Relaxed structures: F-43m GaSb(111)A on P63/mmc WSe2(0001)

4 cells of GaSb(111)A on 7 of WSe2(0001), with [1-10] along [5-4-10]; the film is strained by +1.0% and +1.0% in the plane and −0.4% along its normal. The learned potential PET-MAD placed the film on the substrate, for up to three pairs of terminations. DFT then relaxed up to 6 Å on each side of the interface, with the rest of the substrate held and the rest of the film rigid, and the same atoms of each slab alone.

The strained slab of F-43m GaSb(111)A alone (28 Ga and 28 Sb atoms), relaxed in r2SCAN+rVV10:
56
Lattice="-1.6497 8.5719 0 -6.5986 -5.7146 0 0 0 35.84" pbc="T T F"
Ga -3.981 -3.331 6.662
Sb -3.547 -0.731 6.679
Ga -0.944 -0.637 6.663
Sb -7.205 0.535 6.679
Sb -4.321 2.952 6.672
Ga -1.876 3.94 6.662
Sb -6.658 -3.794 6.756
Ga -3.367 -0.967 9.365
Ga -7.491 0.461 9.365
Ga -4.198 3.301 9.357
Ga -6.665 -3.822 9.452
Sb -5.836 -1.43 10.284
Sb -2.551 1.408 10.286
Sb -6.662 2.832 10.286
Sb -3.37 5.691 10.26
Ga -5.838 -1.438 12.926
Ga -2.539 1.419 12.926
Ga -6.663 2.848 12.926
Ga -3.364 5.705 12.926
Sb -4.189 -3.343 13.789
Sb -0.889 -0.486 13.789
Sb -5.014 0.943 13.789
Sb -1.714 3.8 13.789
Ga -4.189 -3.343 16.438
Ga -0.889 -0.486 16.438
Ga -5.014 0.943 16.438
Ga -1.714 3.8 16.438
Sb -6.663 -3.819 17.301
Sb -3.364 -0.962 17.301
Sb -7.488 0.466 17.301
Sb -4.189 3.324 17.301
Ga -6.663 -3.819 19.95
Ga -3.364 -0.962 19.95
Ga -7.488 0.467 19.95
Ga -4.189 3.324 19.95
Sb -5.838 -1.438 20.813
Sb -2.539 1.419 20.813
Sb -6.663 2.848 20.813
Sb -3.364 5.705 20.813
Ga -5.838 -1.438 23.463
Ga -2.539 1.419 23.463
Ga -6.663 2.848 23.463
Ga -3.364 5.705 23.463
Sb -0.889 -0.487 24.086
Sb -4.19 -3.343 24.397
Sb -5.015 0.938 24.395
Sb -1.712 3.799 24.393
Ga -0.879 -0.478 26.595
Ga -4.09 -3.47 27.126
Ga -4.966 1.079 27.125
Ga -1.871 3.762 27.117
Sb -6.688 -3.893 27.819
Sb -3.286 -0.958 27.805
Sb -7.54 0.514 27.802
Sb -4.191 3.313 28.278
Ga -0.896 -0.504 29.196

The interface (28 Ga, 28 Sb, 56 Se and 28 W atoms), relaxed in r2SCAN+rVV10:
140
Lattice="-1.6497 8.5719 0 -6.5986 -5.7146 0 0 0 64" pbc="T T F"
Se -6.592 -1.912 7.121
Se -3.293 -1.912 7.121
Se -4.942 0.946 7.121
Se -1.643 0.946 7.121
Se -6.592 3.803 7.121
Se -3.293 3.803 7.121
Se -1.643 6.66 7.121
W -6.595 -3.817 8.785
W -4.945 -0.959 8.785
W -1.646 -0.959 8.785
W -6.595 1.898 8.785
W -3.296 1.898 8.785
W -4.945 4.755 8.785
W -1.646 4.755 8.785
Se -6.595 -1.912 10.445
Se -3.296 -1.912 10.445
Se -4.945 0.945 10.445
Se -1.646 0.945 10.445
Se -6.595 3.803 10.445
Se -3.296 3.803 10.445
Se -1.646 6.66 10.445
Se -6.599 -3.81 13.761
Se -4.949 -0.952 13.761
Se -1.65 -0.952 13.761
Se -6.599 1.905 13.761
Se -3.299 1.905 13.761
Se -4.949 4.762 13.761
Se -1.65 4.762 13.761
W -6.599 -1.905 15.427
W -3.299 -1.905 15.427
W -4.949 0.952 15.427
W -1.65 0.952 15.427
W -6.599 3.81 15.427
W -3.299 3.81 15.427
W -1.65 6.667 15.427
Se -6.599 -3.81 17.093
Se -4.949 -0.952 17.093
Se -1.65 -0.952 17.093
Se -6.599 1.905 17.093
Se -3.299 1.905 17.093
Se -4.949 4.762 17.093
Se -1.65 4.762 17.093
Se -6.599 -1.905 20.303
Se -3.299 -1.905 20.303
Se -4.949 0.952 20.303
Se -1.65 0.952 20.303
Se -6.599 3.81 20.303
Se -3.299 3.81 20.303
Se -1.65 6.667 20.303
W -6.599 -3.81 21.969
W -4.949 -0.952 21.969
W -1.65 -0.952 21.969
W -6.599 1.905 21.969
W -3.299 1.905 21.969
W -4.949 4.762 21.969
W -1.65 4.762 21.969
Se -6.599 -1.905 23.635
Se -3.299 -1.905 23.635
Se -4.949 0.952 23.635
Se -1.65 0.952 23.635
Se -6.599 3.81 23.635
Se -3.299 3.81 23.635
Se -1.65 6.667 23.635
Se -4.93 -2.854 26.878
Se -6.579 0 26.879
Se -3.279 0.003 26.879
Se -8.228 2.859 26.878
Se -4.928 2.86 26.878
Se -1.63 2.861 26.879
Se -3.28 5.717 26.879
W -6.579 -3.804 28.54
W -4.931 -0.954 28.542
W -1.629 -0.951 28.543
W -6.574 1.902 28.539
W -3.278 1.911 28.542
W -4.934 4.763 28.541
W -1.627 4.764 28.542
Se -4.93 -2.855 30.215
Se -6.577 0.002 30.214
Se -3.283 0.006 30.202
Se -8.22 2.863 30.196
Se -4.929 2.86 30.211
Se -1.629 2.861 30.214
Se -3.282 5.712 30.201
Sb -1.572 -0.903 32.926
Ga -3.681 -1.307 34.732
Ga -1.791 6.056 34.729
Ga -0.876 1.1 34.752
Ga -4.86 2.908 35.32
Sb -4.931 -3.695 35.505
Sb -5.718 0.429 35.501
Sb -2.292 3.401 35.501
Sb -1.572 -0.929 36.321
Ga -4.888 -3.757 38.267
Ga -5.704 0.477 38.266
Ga -2.366 3.37 38.265
Ga -1.569 -0.921 38.819
Sb -6.52 -1.878 39.265
Sb -3.221 0.979 39.265
Sb -7.345 2.408 39.265
Sb -4.045 5.266 39.265
Ga -6.52 -1.878 41.914
Ga -3.221 0.98 41.914
Ga -7.345 2.408 41.914
Ga -4.046 5.266 41.914
Sb -4.045 -1.401 42.777
Sb -0.746 1.456 42.777
Sb -4.87 2.884 42.777
Sb -1.571 5.742 42.777
Ga -4.046 -1.401 45.427
Ga -0.746 1.456 45.427
Ga -4.87 2.884 45.427
Ga -1.571 5.742 45.427
Sb -4.87 -3.783 46.29
Sb -1.571 -0.925 46.29
Sb -5.695 0.503 46.29
Sb -2.396 3.361 46.29
Ga -4.87 -3.783 48.939
Ga -1.571 -0.925 48.939
Ga -5.695 0.503 48.939
Ga -2.396 3.361 48.939
Sb -6.52 -1.878 49.802
Sb -3.221 0.979 49.802
Sb -7.345 2.408 49.802
Sb -4.045 5.266 49.802
Ga -3.218 0.976 52.446
Ga -6.524 -1.873 52.463
Ga -7.348 2.392 52.463
Ga -4.031 5.264 52.462
Sb -4.042 -1.415 53.332
Sb -0.734 1.452 53.335
Sb -4.873 2.887 53.332
Sb -1.568 5.735 53.313
Ga -3.833 -0.836 55.922
Ga -1.335 1.33 55.924
Ga -4.466 2.42 55.918
Ga -1.568 5.731 55.958
Sb -1.518 -0.985 57.133
Sb -5.752 0.48 57.123
Sb -2.366 3.413 57.133

The strained slab of F-43m GaSb(111)A alone (28 Ga and 28 Sb atoms), relaxed in r2SCAN+rVV10:
56
Lattice="-1.6497 8.5719 0 -6.5986 -5.7146 0 0 0 38.4" pbc="T T F"
Sb -1.534 -0.889 7.007
Ga -3.604 -1.276 8.895
Ga -0.854 1.075 8.901
Ga -1.796 6.098 8.894
Ga -4.832 2.924 9.548
Sb -4.903 -3.67 9.684
Sb -5.693 0.44 9.682
Sb -2.257 3.414 9.684
Sb -1.538 -0.905 10.514
Ga -2.333 3.384 12.45
Ga -4.86 -3.741 12.45
Ga -5.675 0.486 12.452
Ga -1.54 -0.909 13.011
Sb -6.49 -1.864 13.451
Sb -3.191 0.993 13.451
Sb -7.315 2.422 13.451
Sb -4.015 5.279 13.451
Ga -6.49 -1.864 16.1
Ga -3.191 0.993 16.1
Ga -7.315 2.422 16.1
Ga -4.016 5.279 16.1
Sb -4.015 -1.388 16.963
Sb -0.716 1.469 16.963
Sb -4.84 2.898 16.963
Sb -1.541 5.755 16.963
Ga -4.016 -1.388 19.613
Ga -0.716 1.469 19.613
Ga -4.84 2.898 19.613
Ga -1.541 5.755 19.613
Sb -4.84 -3.769 20.475
Sb -1.541 -0.912 20.475
Sb -5.665 0.517 20.475
Sb -2.366 3.374 20.475
Ga -4.84 -3.769 23.125
Ga -1.541 -0.912 23.125
Ga -5.665 0.517 23.125
Ga -2.366 3.374 23.125
Sb -6.49 -1.864 23.988
Sb -3.191 0.993 23.988
Sb -7.315 2.422 23.988
Sb -4.015 5.279 23.988
Ga -6.494 -1.86 26.649
Ga -3.188 0.989 26.632
Ga -7.318 2.406 26.649
Ga -4.001 5.277 26.648
Sb -4.012 -1.401 27.518
Sb -0.704 1.466 27.521
Sb -4.843 2.901 27.518
Sb -1.538 5.748 27.499
Ga -3.803 -0.823 30.108
Ga -1.305 1.343 30.11
Ga -4.436 2.434 30.104
Ga -1.538 5.745 30.144
Sb -1.488 -0.972 31.319
Sb -5.722 0.493 31.309
Sb -2.336 3.427 31.318
